Relaxed crystal structures

Sb3AsO6 (R-3m), relaxed in r2SCAN+D4:
{"group": "R-3m", "cell": {"a": 7.872, "c": 19.031}, "sites": [["Sb", "18h", 0.1527, -0.1527, 0.083], ["As", "6c", 0, 0, 0.2292], ["O", "18h", 0.1163, -0.1163, 0.185], ["O", "18h", -0.1248, 0.1248, 0.0582]]}

SbF3 (R3m), relaxed in r2SCAN+D4:
{"group": "R3m", "cell": {"a": 7.057, "c": 4.549}, "sites": [["Sb", "3a", 0, 0, 0], ["F", "9b", 0.125, 0.875, 0.7322]]}

SbCl2F (Ama2), relaxed in r2SCAN+D4:
{"group": "Ama2", "cell": {"a": 12.578, "b": 7.643, "c": 4.358}, "sites": [["Sb", "4b", 0.25, 0.2564, 0], ["F", "4b", 0.25, 0.5059, 0.8644], ["Cl", "8c", 0.392, 0.3339, 0.335]]}

SbBr2F (Ama2), relaxed in r2SCAN+D4:
{"group": "Ama2", "cell": {"a": 13.753, "b": 7.933, "c": 4.24}, "sites": [["Sb", "4b", 0.25, 0.2718, 0], ["F", "4b", 0.25, 0.5138, 0.8961], ["Br", "8c", 0.3916, 0.3373, 0.3777]]}

SbAsF6 (Pm), relaxed in r2SCAN+D4:
{"group": "Pm", "cell": {"a": 4.418, "b": 7.403, "c": 4.293, "beta": 112.84}, "sites": [["Sb", "1a", 0, 0, 0], ["F", "1a", 0.0977, 0, 0.5775], ["F", "2c", 0.3426, 0.1796, 0.1638], ["As", "1b", 0.562, 0.5, 0.4547], ["F", "1b", 0.1977, 0.5, 0.5227], ["F", "2c", 0.739, 0.3329, 0.7619]]}

SbF3 (P213), relaxed in r2SCAN+D4:
{"group": "P2_13", "cell": {"a": 6.586}, "sites": [["Sb", "4a", 0.0444, 0.0444, 0.0444], ["F", "12b", 0.3045, 0.9792, 0.1678]]}

SbF3 (P4/mbm), relaxed in r2SCAN+D4:
{"group": "P4/mbm", "cell": {"a": 9.015, "c": 4.239}, "sites": [["Sb", "4g", 0.204, 0.704, 0], ["F", "4h", 0.2319, 0.7319, 0.5], ["F", "8i", 0.0822, 0.2084, 0]]}

SbF3 (P42/mnm), relaxed in r2SCAN+D4:
{"group": "P4_2/mnm", "cell": {"a": 8.094, "c": 4.03}, "sites": [["Sb", "4f", 0.2344, 0.2344, 0], ["F", "4g", 0.2028, 0.7972, 0], ["F", "8i", 0.2222, 0.4739, 0]]}

SbAsCl5F3 (Cm), relaxed in r2SCAN+D4:
{"group": "Cm", "cell": {"a": 6.441, "b": 10.891, "c": 7.245, "beta": 90.3}, "sites": [["Sb", "2a", 0, 0, 0], ["As", "2a", 0.2718, 0, 0.5619], ["Cl", "2a", 0.7045, 0, 0.1781], ["Cl", "4b", 0.1838, 0.1514, 0.1655], ["Cl", "4b", 0.4011, 0.3489, 0.7847], ["F", "2a", 0.2952, 0, 0.8152], ["F", "4b", 0.4509, 0.1159, 0.5441]]}

SbAsBr5F3 (Cm), relaxed in r2SCAN+D4:
{"group": "Cm", "cell": {"a": 6.853, "b": 11.434, "c": 7.423, "beta": 90.58}, "sites": [["Sb", "2a", 0, 0, 0], ["As", "2a", 0.2909, 0, 0.5722], ["Br", "2a", 0.6959, 0, 0.1736], ["Br", "4b", 0.1868, 0.1553, 0.1742], ["Br", "4b", 0.4187, 0.3451, 0.7673], ["F", "2a", 0.3143, 0, 0.8131], ["F", "4b", 0.4604, 0.1106, 0.5499]]}

SbAsBr5F3 (P1), relaxed in r2SCAN+D4:
{"group": "P1", "cell": {"a": 6.53, "b": 7.018, "c": 7.393, "alpha": 84.13, "beta": 72.76, "gamma": 62.3}, "sites": [["Sb", "1a", 0, 0, 0], ["As", "1a", 0.2036, 0.7128, 0.4242], ["Br", "1a", 0.0205, 0.6672, 0.8702], ["Br", "1a", 0.075, 0.2203, 0.1949], ["Br", "1a", 0.3961, 0.9253, 0.7534], ["Br", "1a", 0.6854, 0.9811, 0.2943], ["Br", "1a", 0.729, 0.2812, 0.833], ["F", "1a", 0.1197, 0.5104, 0.4411], ["F", "1a", 0.2765, 0.7042, 0.1688], ["F", "1a", 0.4971, 0.5405, 0.4203]]}

SbAsBr5F3 (P1), relaxed in r2SCAN+rVV10:
{"group": "P1", "cell": {"a": 6.481, "b": 6.905, "c": 7.281, "alpha": 83.71, "beta": 73.93, "gamma": 61.59}, "sites": [["Sb", "1a", 0, 0, 0], ["As", "1a", 0.1988, 0.7165, 0.4292], ["Br", "1a", 0.0286, 0.6606, 0.8631], ["Br", "1a", 0.0628, 0.2279, 0.2028], ["Br", "1a", 0.3922, 0.9361, 0.7558], ["Br", "1a", 0.6845, 0.9742, 0.2891], ["Br", "1a", 0.7215, 0.2874, 0.8254], ["F", "1a", 0.1258, 0.5044, 0.4414], ["F", "1a", 0.2743, 0.7072, 0.1678], ["F", "1a", 0.4966, 0.5439, 0.4294]]}

SbAsBr5F3 (P-1), relaxed in r2SCAN+D4:
{"group": "P-1", "cell": {"a": 6.854, "b": 6.588, "c": 14.671, "alpha": 77.91, "beta": 102.49, "gamma": 120.07}, "sites": [["Sb", "2i", 0.208, 0.9225, 0.2026], ["Br", "2i", 0.8715, 0.9578, 0.1217], ["Br", "2i", 0.5178, 0.2547, 0.1132], ["Br", "2i", 0.2006, 0.6359, 0.1102], ["Br", "2i", 0.3411, 0.2065, 0.3262], ["Br", "2i", 0.029, 0.5842, 0.3277], ["F", "2i", 0.5725, 0.8777, 0.3085], ["As", "2i", 0.5929, 0.8517, 0.4321], ["F", "2i", 0.857, 0.0968, 0.4419], ["F", "2i", 0.6926, 0.6498, 0.4503]]}

SbAsCl5F3 (P-1), relaxed in r2SCAN+D4:
{"group": "P-1", "cell": {"a": 6.534, "b": 6.306, "c": 14.073, "alpha": 78.14, "beta": 102.67, "gamma": 119.54}, "sites": [["Sb", "2i", 0.2133, 0.9241, 0.1994], ["Cl", "2i", 0.8857, 0.9639, 0.1199], ["Cl", "2i", 0.5093, 0.2501, 0.1156], ["Cl", "2i", 0.2072, 0.6509, 0.1082], ["Cl", "2i", 0.3281, 0.19, 0.3225], ["Cl", "2i", 0.027, 0.594, 0.3171], ["F", "2i", 0.5568, 0.8777, 0.2994], ["As", "2i", 0.5844, 0.8479, 0.4303], ["F", "2i", 0.8567, 0.1038, 0.4388], ["F", "2i", 0.6929, 0.6417, 0.4449]]}
